Relaxed surfaces of LaCd11 (I41/amd)

Miller indices refer to the conventional cell with roughly a = 11.8 Å, c = 7.6 Å. A slab's termination, or an adsorbate's site, needn't be the most stable one. Unless it was free, the lattice is the bulk crystal's, which may come from another functional.

A (110) slab (44 Cd and 4 La atoms), relaxed in RPBE with the first 20 atoms held:
48
Lattice="7.9227 0 0 0 17.2968 0 0 0 24.2884" pbc="T T F"
Cd 0.631 1.454 10.605
Cd 5.311 2.87 10.605
Cd 4.593 10.102 10.605
Cd 1.349 11.519 10.605
Cd 3.33 0.623 11.436
Cd 2.612 3.701 11.436
Cd 7.292 9.271 11.436
Cd 6.573 12.35 11.436
Cd 0.99 6.486 12.144
La 4.952 6.486 12.144
La 0.99 15.135 12.144
Cd 4.952 15.135 12.144
Cd 6.573 0.623 12.852
Cd 7.292 3.701 12.852
Cd 2.612 9.271 12.852
Cd 3.33 12.35 12.852
Cd 1.349 1.454 13.683
Cd 4.593 2.87 13.683
Cd 5.311 10.102 13.683
Cd 0.631 11.519 13.683
Cd 2.971 10.811 7.432
Cd 4.637 8.253 8.075
Cd 1.305 13.368 8.075
La 6.932 10.811 8.362
Cd 5.235 5.29 8.805
Cd 0.707 16.331 8.805
Cd 7.424 7.315 8.912
Cd 6.441 14.306 8.912
Cd 2.452 5.973 9.39
Cd 3.491 15.648 9.39
Cd 1.924 8.833 9.535
Cd 4.018 12.788 9.535
Cd 7.904 4.349 9.842
Cd 5.961 17.272 9.842
Cd 7.904 8.623 14.447
Cd 5.961 12.998 14.447
Cd 4.018 0.185 14.754
Cd 1.924 4.139 14.754
Cd 2.452 7 14.898
Cd 3.491 14.621 14.898
Cd 7.424 5.657 15.376
Cd 6.441 15.964 15.376
Cd 5.235 7.683 15.484
Cd 0.707 13.938 15.484
La 6.932 2.162 15.926
Cd 4.637 4.719 16.214
Cd 1.305 16.902 16.214
Cd 2.971 2.162 16.856

A (110) slab (44 Cd and 4 La atoms), relaxed in RPBE with the first 26 atoms held:
48
Lattice="7.9227 0 0 0 17.2968 0 0 0 24.2884" pbc="T T F"
Cd 2.971 10.811 6.182
Cd 4.637 8.253 6.825
Cd 1.305 13.368 6.825
La 6.932 10.811 7.112
Cd 5.235 5.29 7.555
Cd 0.707 16.331 7.555
Cd 7.424 7.315 7.662
Cd 6.441 14.306 7.662
Cd 2.452 5.973 8.14
Cd 3.491 15.648 8.14
Cd 1.924 8.833 8.285
Cd 4.018 12.788 8.285
Cd 7.904 4.349 8.592
Cd 5.961 17.272 8.592
Cd 0.631 1.454 9.355
Cd 5.311 2.87 9.355
Cd 4.593 10.102 9.355
Cd 1.349 11.519 9.355
Cd 3.33 0.623 10.186
Cd 2.612 3.701 10.186
Cd 7.292 9.271 10.186
Cd 6.573 12.35 10.186
Cd 0.99 6.486 10.894
La 4.952 6.486 10.894
La 0.99 15.135 10.894
Cd 4.952 15.135 10.894
Cd 6.497 0.417 11.622
Cd 7.368 3.907 11.622
Cd 2.617 9.112 11.566
Cd 3.325 12.509 11.566
Cd 1.361 1.229 12.355
Cd 4.581 3.096 12.355
Cd 5.316 10.241 12.551
Cd 0.626 11.38 12.551
Cd 7.847 8.515 13.155
Cd 6.017 13.106 13.155
Cd 4.086 0.306 13.493
Cd 1.856 4.019 13.493
Cd 2.385 6.912 13.772
Cd 3.557 14.709 13.772
Cd 5.165 7.692 14.203
Cd 0.777 13.929 14.203
Cd 7.423 5.661 14.33
Cd 6.441 15.96 14.33
La 6.932 2.162 14.59
Cd 4.6 4.719 14.998
Cd 1.342 16.902 14.998
Cd 2.971 2.162 15.63

A (110) slab with H added as an adsorbate (44 Cd, 1 H and 4 La atoms), relaxed in RPBE with the first 26 atoms held:
49
Lattice="7.9227 0 0 0 17.2968 0 0 0 24.2884" pbc="T T F"
Cd 2.971 10.811 6.182
Cd 4.637 8.253 6.825
Cd 1.305 13.368 6.825
La 6.932 10.811 7.112
Cd 5.235 5.29 7.555
Cd 0.707 16.331 7.555
Cd 7.424 7.315 7.662
Cd 6.441 14.306 7.662
Cd 2.452 5.973 8.14
Cd 3.491 15.648 8.14
Cd 1.924 8.833 8.285
Cd 4.018 12.788 8.285
Cd 7.904 4.349 8.592
Cd 5.961 17.272 8.592
Cd 0.631 1.454 9.355
Cd 5.311 2.87 9.355
Cd 4.593 10.102 9.355
Cd 1.349 11.519 9.355
Cd 3.33 0.623 10.186
Cd 2.612 3.701 10.186
Cd 7.292 9.271 10.186
Cd 6.573 12.35 10.186
Cd 0.99 6.486 10.894
La 4.952 6.486 10.894
La 0.99 15.135 10.894
Cd 4.952 15.135 10.894
Cd 6.516 0.407 11.613
Cd 7.4 3.842 11.639
Cd 2.599 9.138 11.584
Cd 3.294 12.471 11.558
Cd 4.515 3.02 12.315
Cd 1.342 1.316 12.375
Cd 5.305 10.158 12.519
Cd 0.585 11.279 12.6
Cd 7.752 8.359 13.059
Cd 6.003 13.055 13.123
Cd 4.029 0.173 13.346
Cd 2.518 6.761 13.524
Cd 3.53 14.616 13.741
Cd 1.731 3.905 13.921
Cd 7.291 5.642 14.212
Cd 0.756 13.88 14.173
Cd 6.393 15.893 14.319
Cd 5.122 7.815 14.506
La 6.78 2.101 14.606
Cd 4.534 4.746 14.845
Cd 1.295 16.918 14.976
Cd 3.321 1.965 15.669
H 4.913 8.587 16.055

A (110) slab with CO added as an adsorbate (1 C, 44 Cd, 4 La and 1 O atoms), relaxed in RPBE with the first 26 atoms held:
50
Lattice="7.9227 0 0 0 17.2968 0 0 0 24.2884" pbc="T T F"
Cd 2.971 10.811 6.182
Cd 4.637 8.253 6.825
Cd 1.305 13.368 6.825
La 6.932 10.811 7.112
Cd 5.235 5.29 7.555
Cd 0.707 16.331 7.555
Cd 7.424 7.315 7.662
Cd 6.441 14.306 7.662
Cd 2.452 5.973 8.14
Cd 3.491 15.648 8.14
Cd 1.924 8.833 8.285
Cd 4.018 12.788 8.285
Cd 7.904 4.349 8.592
Cd 5.961 17.272 8.592
Cd 0.631 1.454 9.355
Cd 5.311 2.87 9.355
Cd 4.593 10.102 9.355
Cd 1.349 11.519 9.355
Cd 3.33 0.623 10.186
Cd 2.612 3.701 10.186
Cd 7.292 9.271 10.186
Cd 6.573 12.35 10.186
Cd 0.99 6.486 10.894
La 4.952 6.486 10.894
La 0.99 15.135 10.894
Cd 4.952 15.135 10.894
Cd 2.622 9.127 11.542
Cd 7.342 3.889 11.604
Cd 3.297 12.479 11.591
Cd 6.453 0.407 11.671
Cd 1.369 1.239 12.34
Cd 4.607 3.027 12.375
Cd 5.309 10.244 12.567
Cd 0.58 11.367 12.559
Cd 7.81 8.497 13.128
Cd 5.961 13.14 13.15
Cd 1.904 4.138 13.27
Cd 3.475 14.847 13.607
Cd 4.098 0.446 13.823
Cd 2.376 6.999 13.777
Cd 5.152 7.685 14.222
Cd 0.738 13.91 14.155
Cd 7.451 5.681 14.329
Cd 6.403 15.967 14.364
La 7.052 2.28 14.73
Cd 1.313 16.857 14.921
Cd 4.563 4.697 15.005
Cd 2.521 2.395 15.678
C 7.485 3.587 16.974
O 7.622 4.1 18.003

A (210) slab (88 Cd and 8 La atoms), relaxed in RPBE with the first 42 atoms held:
96
Lattice="7.9227 0 0 0 27.3487 0 0 0 26.3943" pbc="T T F"
Cd 2.612 7.022 11.606
Cd 1.349 20.697 11.606
Cd 6.573 0.131 11.714
Cd 5.311 13.806 11.714
Cd 4.593 2.526 11.791
Cd 7.292 16.2 11.791
Cd 1.981 4.102 11.922
La 2.971 10.939 11.922
Cd 6.932 10.939 11.922
Cd 1.981 17.777 11.922
La 0.99 24.614 11.922
Cd 4.952 24.614 11.922
Cd 7.292 5.679 12.054
Cd 5.311 8.073 12.131
Cd 4.593 19.353 12.054
Cd 6.573 21.748 12.131
Cd 1.349 1.182 12.239
Cd 2.612 14.857 12.239
Cd 4.593 5.153 13.105
Cd 7.292 18.827 13.105
Cd 3.961 0 13.29
Cd 0 13.674 13.29
Cd 0.631 8.521 13.475
Cd 3.33 22.196 13.475
Cd 5.311 12.492 14.34
Cd 6.573 26.166 14.34
Cd 1.349 5.601 14.448
Cd 2.612 19.275 14.448
Cd 3.33 7.996 14.526
Cd 0.631 21.67 14.526
Cd 2.971 2.735 14.657
La 6.932 2.735 14.657
Cd 5.942 9.572 14.657
Cd 0.99 16.409 14.657
La 4.952 16.409 14.657
Cd 5.942 23.246 14.657
Cd 0.631 11.148 14.788
Cd 3.33 24.823 14.788
Cd 2.612 13.543 14.866
Cd 1.349 27.217 14.866
Cd 6.573 6.652 14.974
Cd 5.311 20.326 14.974
Cd 7.372 3.872 7.761
Cd 4.512 17.546 7.761
Cd 1.619 5.639 8.642
Cd 3.295 11.571 8.59
Cd 2.343 19.314 8.642
Cd 0.667 25.246 8.59
Cd 0.26 0.813 8.654
Cd 5.22 1.886 8.722
Cd 3.701 14.487 8.654
Cd 6.664 15.56 8.722
Cd 2.827 8.389 8.941
Cd 1.134 22.064 8.941
Cd 6.148 12.566 8.96
Cd 5.736 26.24 8.96
Cd 2.462 2.835 9.072
Cd 1.499 16.509 9.072
Cd 5.506 9.559 9.342
Cd 0.522 10.538 9.324
Cd 6.378 23.234 9.342
Cd 3.44 24.212 9.324
La 4.907 5.383 9.613
La 6.977 19.057 9.613
Cd 7.725 7.682 9.885
Cd 4.159 21.357 9.885
Cd 0.984 13.486 9.999
Cd 2.977 27.16 9.999
Cd 7.346 3.018 10.81
Cd 4.538 16.693 10.81
Cd 3.473 10.478 16.245
Cd 0.489 24.152 16.245
Cd 4.87 0.33 16.519
Cd 7.014 14.005 16.519
Cd 3.676 6.1 16.842
Cd 0.286 19.775 16.842
La 0.851 8.298 16.912
La 3.111 21.972 16.912
Cd 4.438 3.261 17.271
Cd 1.423 4.293 17.277
Cd 7.446 16.936 17.271
Cd 2.538 17.968 17.277
Cd 2.097 1.305 17.537
Cd 6.517 11 17.491
Cd 1.865 14.98 17.537
Cd 5.367 24.674 17.491
Cd 6.661 5.461 17.745
Cd 5.438 8.301 17.679
Cd 1.342 11.994 17.694
Cd 5.223 19.136 17.745
Cd 6.446 21.975 17.679
Cd 2.62 25.669 17.694
Cd 4.28 13.014 17.752
Cd 7.604 26.689 17.752
Cd 7.179 2.253 18.029
Cd 4.705 15.928 18.029

A (210) slab (88 Cd and 8 La atoms), relaxed in RPBE with the first 48 atoms held:
96
Lattice="7.9227 0 0 0 27.3487 0 0 0 26.3943" pbc="T T F"
Cd 7.372 3.872 6.511
Cd 4.512 17.546 6.511
Cd 3.295 11.571 7.34
Cd 0.667 25.246 7.34
Cd 0.26 0.813 7.404
Cd 1.619 5.639 7.392
Cd 3.701 14.487 7.404
Cd 2.343 19.314 7.392
Cd 5.22 1.886 7.472
Cd 6.664 15.56 7.472
Cd 2.827 8.389 7.691
Cd 6.148 12.566 7.71
Cd 1.134 22.064 7.691
Cd 5.736 26.24 7.71
Cd 2.462 2.835 7.822
Cd 1.499 16.509 7.822
Cd 5.506 9.559 8.092
Cd 0.522 10.538 8.074
Cd 6.378 23.234 8.092
Cd 3.44 24.212 8.074
La 4.907 5.383 8.363
La 6.977 19.057 8.363
Cd 7.725 7.682 8.635
Cd 4.159 21.357 8.635
Cd 0.984 13.486 8.749
Cd 2.977 27.16 8.749
Cd 7.346 3.018 9.56
Cd 4.538 16.693 9.56
Cd 2.612 7.022 10.356
Cd 1.349 20.697 10.356
Cd 6.573 0.131 10.464
Cd 4.593 2.526 10.541
Cd 5.311 13.806 10.464
Cd 7.292 16.2 10.541
Cd 1.981 4.102 10.672
La 2.971 10.939 10.672
Cd 6.932 10.939 10.672
Cd 1.981 17.777 10.672
La 0.99 24.614 10.672
Cd 4.952 24.614 10.672
Cd 7.292 5.679 10.804
Cd 4.593 19.353 10.804
Cd 5.311 8.073 10.881
Cd 6.573 21.748 10.881
Cd 1.349 1.182 10.989
Cd 2.612 14.857 10.989
Cd 4.593 5.153 11.855
Cd 7.292 18.827 11.855
Cd 0.534 8.517 11.848
Cd 3.427 22.192 11.848
Cd 3.992 0.059 12.138
Cd 7.892 13.734 12.138
La 6.894 2.764 13.108
La 4.99 16.439 13.108
Cd 3.294 8.206 13.186
Cd 5.29 12.496 13.249
Cd 0.667 21.88 13.186
Cd 6.594 26.171 13.249
Cd 1.376 5.633 13.329
Cd 2.585 19.308 13.329
Cd 2.686 2.808 13.432
Cd 0.804 11.123 13.434
Cd 1.275 16.483 13.432
Cd 3.157 24.798 13.434
Cd 6.021 9.594 13.458
Cd 5.863 23.268 13.458
Cd 6.44 6.583 13.676
Cd 2.623 13.633 13.695
Cd 5.444 20.257 13.676
Cd 1.339 27.307 13.695
Cd 3.518 10.468 15.188
Cd 0.444 24.142 15.188
Cd 4.889 0.438 15.289
Cd 6.995 14.112 15.289
Cd 3.7 6.239 15.458
La 0.82 8.33 15.54
Cd 0.262 19.913 15.458
La 3.142 22.004 15.54
Cd 4.497 3.395 15.818
Cd 7.387 17.069 15.818
Cd 6.526 11.077 16.213
Cd 5.358 24.751 16.213
Cd 1.516 4.458 16.301
Cd 2.445 18.133 16.301
Cd 2.155 1.427 16.394
Cd 1.315 12.092 16.366
Cd 1.807 15.102 16.394
Cd 2.646 25.766 16.366
Cd 6.705 5.545 16.502
Cd 5.487 8.352 16.512
Cd 4.26 13.128 16.524
Cd 5.18 19.219 16.502
Cd 6.397 22.026 16.512
Cd 7.624 26.803 16.524
Cd 7.228 2.387 16.608
Cd 4.656 16.062 16.608

A (210) slab with H added as an adsorbate (88 Cd, 1 H and 8 La atoms), relaxed in RPBE with the first 48 atoms held:
97
Lattice="7.9227 0 0 0 27.3487 0 0 0 26.3943" pbc="T T F"
Cd 7.372 3.872 6.511
Cd 4.512 17.546 6.511
Cd 3.295 11.571 7.34
Cd 0.667 25.246 7.34
Cd 0.26 0.813 7.404
Cd 1.619 5.639 7.392
Cd 3.701 14.487 7.404
Cd 2.343 19.314 7.392
Cd 5.22 1.886 7.472
Cd 6.664 15.56 7.472
Cd 2.827 8.389 7.691
Cd 6.148 12.566 7.71
Cd 1.134 22.064 7.691
Cd 5.736 26.24 7.71
Cd 2.462 2.835 7.822
Cd 1.499 16.509 7.822
Cd 5.506 9.559 8.092
Cd 0.522 10.538 8.074
Cd 6.378 23.234 8.092
Cd 3.44 24.212 8.074
La 4.907 5.383 8.363
La 6.977 19.057 8.363
Cd 7.725 7.682 8.635
Cd 4.159 21.357 8.635
Cd 0.984 13.486 8.749
Cd 2.977 27.16 8.749
Cd 7.346 3.018 9.56
Cd 4.538 16.693 9.56
Cd 2.612 7.022 10.356
Cd 1.349 20.697 10.356
Cd 6.573 0.131 10.464
Cd 4.593 2.526 10.541
Cd 5.311 13.806 10.464
Cd 7.292 16.2 10.541
Cd 1.981 4.102 10.672
La 2.971 10.939 10.672
Cd 6.932 10.939 10.672
Cd 1.981 17.777 10.672
La 0.99 24.614 10.672
Cd 4.952 24.614 10.672
Cd 7.292 5.679 10.804
Cd 4.593 19.353 10.804
Cd 5.311 8.073 10.881
Cd 6.573 21.748 10.881
Cd 1.349 1.182 10.989
Cd 2.612 14.857 10.989
Cd 4.593 5.153 11.855
Cd 7.292 18.827 11.855
Cd 0.537 8.521 11.838
Cd 3.395 22.229 11.87
Cd 0.026 13.584 11.971
Cd 3.97 0.034 12.067
La 6.902 2.792 13.107
Cd 3.281 8.164 13.173
Cd 5.226 12.467 13.235
Cd 0.879 16.378 13.301
La 4.936 16.678 13.341
Cd 2.56 19.364 13.3
Cd 0.687 21.823 13.26
Cd 6.58 26.242 13.271
Cd 2.708 2.784 13.438
Cd 1.373 5.593 13.353
Cd 5.925 23.335 13.397
Cd 6.04 9.534 13.486
Cd 0.807 11.12 13.49
Cd 3.259 24.827 13.465
Cd 5.486 20.367 13.611
Cd 6.444 6.528 13.701
Cd 1.362 27.295 13.698
Cd 2.601 13.748 13.806
Cd 0.599 24.287 14.993
Cd 3.516 10.418 15.129
Cd 6.995 13.975 15.214
Cd 4.903 0.456 15.28
Cd 3.684 6.243 15.483
La 0.81 8.3 15.569
Cd 0.314 19.725 15.57
La 3.238 21.972 15.646
Cd 2.379 17.562 15.732
Cd 4.535 3.41 15.776
Cd 7.365 16.877 15.977
Cd 5.071 18.969 16.141
Cd 6.497 11.011 16.214
Cd 5.448 24.73 16.242
Cd 1.527 4.43 16.317
Cd 6.699 22.077 16.257
Cd 2.173 1.424 16.379
Cd 2.738 25.77 16.436
Cd 1.309 11.854 16.486
Cd 7.248 2.372 16.617
Cd 6.73 5.542 16.565
Cd 5.47 8.305 16.56
Cd 4.613 15.773 16.643
Cd 7.661 26.791 16.552
Cd 4.238 12.916 16.696
Cd 1.683 14.81 16.709
H 4.055 20.299 17.076

A (210) slab with H added as an adsorbate (88 Cd, 1 H and 8 La atoms), relaxed in RPBE with the first 48 atoms held:
97
Lattice="7.9227 0 0 0 27.3487 0 0 0 26.3943" pbc="T T F"
Cd 7.372 3.872 6.511
Cd 4.512 17.546 6.511
Cd 3.295 11.571 7.34
Cd 0.667 25.246 7.34
Cd 0.26 0.813 7.404
Cd 1.619 5.639 7.392
Cd 3.701 14.487 7.404
Cd 2.343 19.314 7.392
Cd 5.22 1.886 7.472
Cd 6.664 15.56 7.472
Cd 2.827 8.389 7.691
Cd 6.148 12.566 7.71
Cd 1.134 22.064 7.691
Cd 5.736 26.24 7.71
Cd 2.462 2.835 7.822
Cd 1.499 16.509 7.822
Cd 5.506 9.559 8.092
Cd 0.522 10.538 8.074
Cd 6.378 23.234 8.092
Cd 3.44 24.212 8.074
La 4.907 5.383 8.363
La 6.977 19.057 8.363
Cd 7.725 7.682 8.635
Cd 4.159 21.357 8.635
Cd 0.984 13.486 8.749
Cd 2.977 27.16 8.749
Cd 7.346 3.018 9.56
Cd 4.538 16.693 9.56
Cd 2.612 7.022 10.356
Cd 1.349 20.697 10.356
Cd 6.573 0.131 10.464
Cd 4.593 2.526 10.541
Cd 5.311 13.806 10.464
Cd 7.292 16.2 10.541
Cd 1.981 4.102 10.672
La 2.971 10.939 10.672
Cd 6.932 10.939 10.672
Cd 1.981 17.777 10.672
La 0.99 24.614 10.672
Cd 4.952 24.614 10.672
Cd 7.292 5.679 10.804
Cd 4.593 19.353 10.804
Cd 5.311 8.073 10.881
Cd 6.573 21.748 10.881
Cd 1.349 1.182 10.989
Cd 2.612 14.857 10.989
Cd 4.593 5.153 11.855
Cd 7.292 18.827 11.855
Cd 3.445 22.22 11.788
Cd 0.594 8.514 11.892
Cd 3.905 27.269 12.041
Cd 7.895 13.74 12.127
La 6.902 2.76 13.094
La 5.021 16.484 13.143
Cd 5.314 12.414 13.206
Cd 0.75 22.067 13.166
Cd 6.528 26.196 13.243
Cd 2.66 19.294 13.309
Cd 2.638 2.794 13.406
Cd 1.351 5.635 13.355
Cd 3.383 7.876 13.414
Cd 0.73 11.131 13.435
Cd 6.009 9.478 13.503
Cd 1.285 16.473 13.454
Cd 5.863 23.279 13.46
Cd 3.013 24.706 13.553
Cd 2.647 13.609 13.669
Cd 5.422 20.293 13.675
Cd 1.282 27.284 13.674
Cd 6.384 6.471 13.793
Cd 3.454 10.469 15.002
Cd 4.765 0.663 15.126
Cd 0.256 19.718 15.064
Cd 7.002 14.088 15.232
Cd 0.409 24.127 15.488
Cd 4.47 3.725 15.567
La 0.768 8.351 15.597
La 3.162 21.949 15.688
Cd 7.392 16.986 15.89
Cd 5.23 24.899 16.007
Cd 1.333 4.55 16.237
Cd 6.531 11.15 16.187
Cd 2.021 1.616 16.287
Cd 2.418 18.144 16.335
Cd 3.499 6.459 16.418
Cd 1.35 12.066 16.371
Cd 4.257 13.109 16.448
Cd 1.815 15.072 16.362
Cd 6.589 21.825 16.368
Cd 2.562 26.032 16.352
Cd 5.191 19.155 16.52
Cd 7.469 26.894 16.475
Cd 7.059 2.476 16.601
Cd 4.625 16.047 16.616
Cd 6.587 5.693 16.708
Cd 5.435 8.534 16.663
H 4.914 23.008 16.857

A (210) slab (88 Cd and 8 La atoms), relaxed in RPBE with the first 48 atoms held:
96
Lattice="7.9227 0 0 0 27.3487 0 0 0 26.3943" pbc="T T F"
Cd 7.372 3.872 6.511
Cd 4.512 17.546 6.511
Cd 3.295 11.571 7.34
Cd 0.667 25.246 7.34
Cd 0.26 0.813 7.404
Cd 1.619 5.639 7.392
Cd 3.701 14.487 7.404
Cd 2.343 19.314 7.392
Cd 5.22 1.886 7.472
Cd 6.664 15.56 7.472
Cd 2.827 8.389 7.691
Cd 6.148 12.566 7.71
Cd 1.134 22.064 7.691
Cd 5.736 26.24 7.71
Cd 2.462 2.835 7.822
Cd 1.499 16.509 7.822
Cd 5.506 9.559 8.092
Cd 0.522 10.538 8.074
Cd 6.378 23.234 8.092
Cd 3.44 24.212 8.074
La 4.907 5.383 8.363
La 6.977 19.057 8.363
Cd 7.725 7.682 8.635
Cd 4.159 21.357 8.635
Cd 0.984 13.486 8.749
Cd 2.977 27.16 8.749
Cd 7.346 3.018 9.56
Cd 4.538 16.693 9.56
Cd 2.612 7.022 10.356
Cd 1.349 20.697 10.356
Cd 6.573 0.131 10.464
Cd 4.593 2.526 10.541
Cd 5.311 13.806 10.464
Cd 7.292 16.2 10.541
Cd 1.981 4.102 10.672
La 2.971 10.939 10.672
Cd 6.932 10.939 10.672
Cd 1.981 17.777 10.672
La 0.99 24.614 10.672
Cd 4.952 24.614 10.672
Cd 7.292 5.679 10.804
Cd 4.593 19.353 10.804
Cd 5.311 8.073 10.881
Cd 6.573 21.748 10.881
Cd 1.349 1.182 10.989
Cd 2.612 14.857 10.989
Cd 4.593 5.153 11.855
Cd 7.292 18.827 11.855
Cd 0.523 8.526 11.816
Cd 3.437 22.2 11.818
Cd 3.965 -0.002 12.073
Cd 0 13.669 12.07
La 6.903 2.808 13.12
La 4.983 16.483 13.12
Cd 3.26 8.304 13.18
Cd 5.329 12.433 13.247
Cd 0.7 21.968 13.185
Cd 6.559 26.107 13.245
Cd 1.396 5.648 13.323
Cd 2.569 19.323 13.323
Cd 2.7 2.786 13.42
Cd 1.267 16.462 13.42
Cd 6.044 9.53 13.521
Cd 0.835 11.081 13.472
Cd 5.842 23.204 13.519
Cd 3.132 24.758 13.47
Cd 2.647 13.576 13.647
Cd 1.317 27.252 13.647
Cd 6.45 6.535 13.71
Cd 5.441 20.207 13.714
Cd 4.845 0.492 15.19
Cd 7.043 14.165 15.194
Cd 3.703 6.315 15.438
Cd 3.525 10.417 15.372
Cd 0.443 24.099 15.359
Cd 0.271 19.991 15.46
La 0.805 8.302 15.596
La 3.162 21.98 15.595
Cd 4.49 3.452 15.791
Cd 7.4 17.127 15.786
Cd 6.547 11.102 16.201
Cd 5.342 24.778 16.203
Cd 2.097 1.48 16.289
Cd 1.5 4.512 16.27
Cd 1.869 15.152 16.285
Cd 2.474 18.181 16.265
Cd 1.321 12.161 16.355
Cd 4.31 13.191 16.391
Cd 2.645 25.837 16.354
Cd 7.577 26.871 16.385
Cd 7.201 2.447 16.637
Cd 6.682 5.582 16.587
Cd 5.503 8.368 16.63
Cd 4.691 16.116 16.632
Cd 5.21 19.258 16.589
Cd 6.389 22.048 16.624

A (210) slab with CO added as an adsorbate (1 C, 88 Cd, 8 La and 1 O atoms), relaxed in RPBE with the first 48 atoms held:
98
Lattice="7.9227 0 0 0 27.3487 0 0 0 26.3943" pbc="T T F"
Cd 7.372 3.872 6.511
Cd 4.512 17.546 6.511
Cd 3.295 11.571 7.34
Cd 0.667 25.246 7.34
Cd 0.26 0.813 7.404
Cd 1.619 5.639 7.392
Cd 3.701 14.487 7.404
Cd 2.343 19.314 7.392
Cd 5.22 1.886 7.472
Cd 6.664 15.56 7.472
Cd 2.827 8.389 7.691
Cd 6.148 12.566 7.71
Cd 1.134 22.064 7.691
Cd 5.736 26.24 7.71
Cd 2.462 2.835 7.822
Cd 1.499 16.509 7.822
Cd 5.506 9.559 8.092
Cd 0.522 10.538 8.074
Cd 6.378 23.234 8.092
Cd 3.44 24.212 8.074
La 4.907 5.383 8.363
La 6.977 19.057 8.363
Cd 7.725 7.682 8.635
Cd 4.159 21.357 8.635
Cd 0.984 13.486 8.749
Cd 2.977 27.16 8.749
Cd 7.346 3.018 9.56
Cd 4.538 16.693 9.56
Cd 2.612 7.022 10.356
Cd 1.349 20.697 10.356
Cd 6.573 0.131 10.464
Cd 4.593 2.526 10.541
Cd 5.311 13.806 10.464
Cd 7.292 16.2 10.541
Cd 1.981 4.102 10.672
La 2.971 10.939 10.672
Cd 6.932 10.939 10.672
Cd 1.981 17.777 10.672
La 0.99 24.614 10.672
Cd 4.952 24.614 10.672
Cd 7.292 5.679 10.804
Cd 4.593 19.353 10.804
Cd 5.311 8.073 10.881
Cd 6.573 21.748 10.881
Cd 1.349 1.182 10.989
Cd 2.612 14.857 10.989
Cd 4.593 5.153 11.855
Cd 7.292 18.827 11.855
Cd 0.52 8.536 11.793
Cd 3.439 22.196 11.818
Cd 3.974 0.013 12.093
Cd 0.002 13.666 12.073
La 6.89 2.808 13.125
La 4.979 16.482 13.12
Cd 3.248 8.312 13.175
Cd 0.7 21.954 13.181
Cd 6.562 26.089 13.241
Cd 1.382 5.633 13.326
Cd 5.324 12.465 13.25
Cd 2.562 19.314 13.332
Cd 2.686 2.778 13.432
Cd 1.251 16.462 13.423
Cd 6.037 9.562 13.497
Cd 0.84 11.075 13.477
Cd 5.842 23.186 13.523
Cd 3.139 24.757 13.462
Cd 1.314 27.245 13.647
Cd 6.457 6.565 13.679
Cd 2.637 13.593 13.662
Cd 5.435 20.192 13.719
Cd 4.846 0.458 15.206
Cd 7.038 14.169 15.2
Cd 3.702 6.243 15.343
Cd 3.511 10.462 15.317
Cd 0.435 24.077 15.35
Cd 0.26 19.995 15.469
La 3.156 21.972 15.595
La 0.778 8.302 15.692
Cd 4.484 3.405 15.816
Cd 7.39 17.128 15.798
Cd 6.528 11.101 16.213
Cd 5.34 24.765 16.201
Cd 2.105 1.447 16.311
Cd 1.513 4.489 16.308
Cd 1.855 15.152 16.302
Cd 2.455 18.182 16.288
Cd 1.301 12.158 16.378
Cd 4.302 13.196 16.411
Cd 2.637 25.801 16.357
Cd 7.583 26.845 16.385
Cd 6.678 5.554 16.527
Cd 5.439 8.35 16.524
Cd 7.212 2.419 16.623
Cd 4.677 16.117 16.636
Cd 5.194 19.253 16.605
Cd 6.376 22.038 16.652
C 0.406 8.266 18.31
O 0.31 8.263 19.461

A (001) slab (66 Cd and 6 La atoms), relaxed in RPBE with the first 30 atoms held:
72
Lattice="12.2307 0 0 0 12.2307 0 0 0 27.1649" pbc="T T F"
Cd 4.647 6.703 11.422
Cd 7.584 6.703 11.422
Cd 4.647 11.643 11.422
Cd 7.584 11.643 11.422
La 6.115 3.058 11.781
Cd 0 9.173 11.781
Cd 2.47 1.589 12.14
Cd 9.761 1.589 12.14
Cd 2.47 4.526 12.14
Cd 9.761 4.526 12.14
Cd 0 0 12.772
Cd 0 6.115 12.772
Cd 2.47 7.705 13.403
Cd 9.761 7.705 13.403
Cd 2.47 10.642 13.403
Cd 9.761 10.642 13.403
Cd 0 3.058 13.762
La 6.115 9.173 13.762
Cd 4.647 0.588 14.121
Cd 7.584 0.588 14.121
Cd 4.647 5.528 14.121
Cd 7.584 5.528 14.121
Cd 3.058 3.058 14.752
Cd 9.173 3.058 14.752
Cd 1.469 0.588 15.384
Cd 10.762 0.588 15.384
Cd 1.469 5.528 15.384
Cd 10.762 5.528 15.384
Cd 6.115 3.058 15.743
La 0 9.173 15.743
Cd 3.506 7.68 8.017
Cd 8.725 7.68 8.017
Cd 3.506 10.666 8.017
Cd 8.725 10.666 8.017
Cd 6.115 3.058 8.411
La 0 9.173 8.443
Cd 6.115 6.219 8.547
Cd 6.115 12.127 8.547
Cd 3.523 1.58 9.165
Cd 8.708 1.58 9.165
Cd 3.523 4.536 9.165
Cd 8.708 4.536 9.165
Cd 1.447 6.461 9.915
Cd 10.784 6.461 9.915
Cd 6.115 9.173 9.894
Cd 1.447 11.885 9.915
Cd 10.784 11.885 9.915
La 0 3.058 10.163
Cd 2.882 9.173 10.727
Cd 9.349 9.173 10.727
Cd 3.49 7.692 16.166
Cd 8.741 7.692 16.166
Cd 3.49 10.654 16.166
Cd 8.741 10.654 16.166
Cd 6.115 0.039 16.98
Cd 6.115 6.076 16.98
Cd 6.115 9.173 17.214
La 0 3.058 17.372
Cd 3.621 1.604 17.575
Cd 8.609 1.604 17.575
Cd 3.621 4.511 17.575
Cd 8.609 4.511 17.575
Cd 1.435 6.17 18.567
Cd 10.796 6.17 18.567
Cd 1.435 12.176 18.567
Cd 10.796 12.176 18.567
Cd 1.644 9.173 18.714
Cd 10.587 9.173 18.714
Cd 4.23 7.563 19.251
Cd 8 7.563 19.251
Cd 4.23 10.783 19.251
Cd 8 10.783 19.251
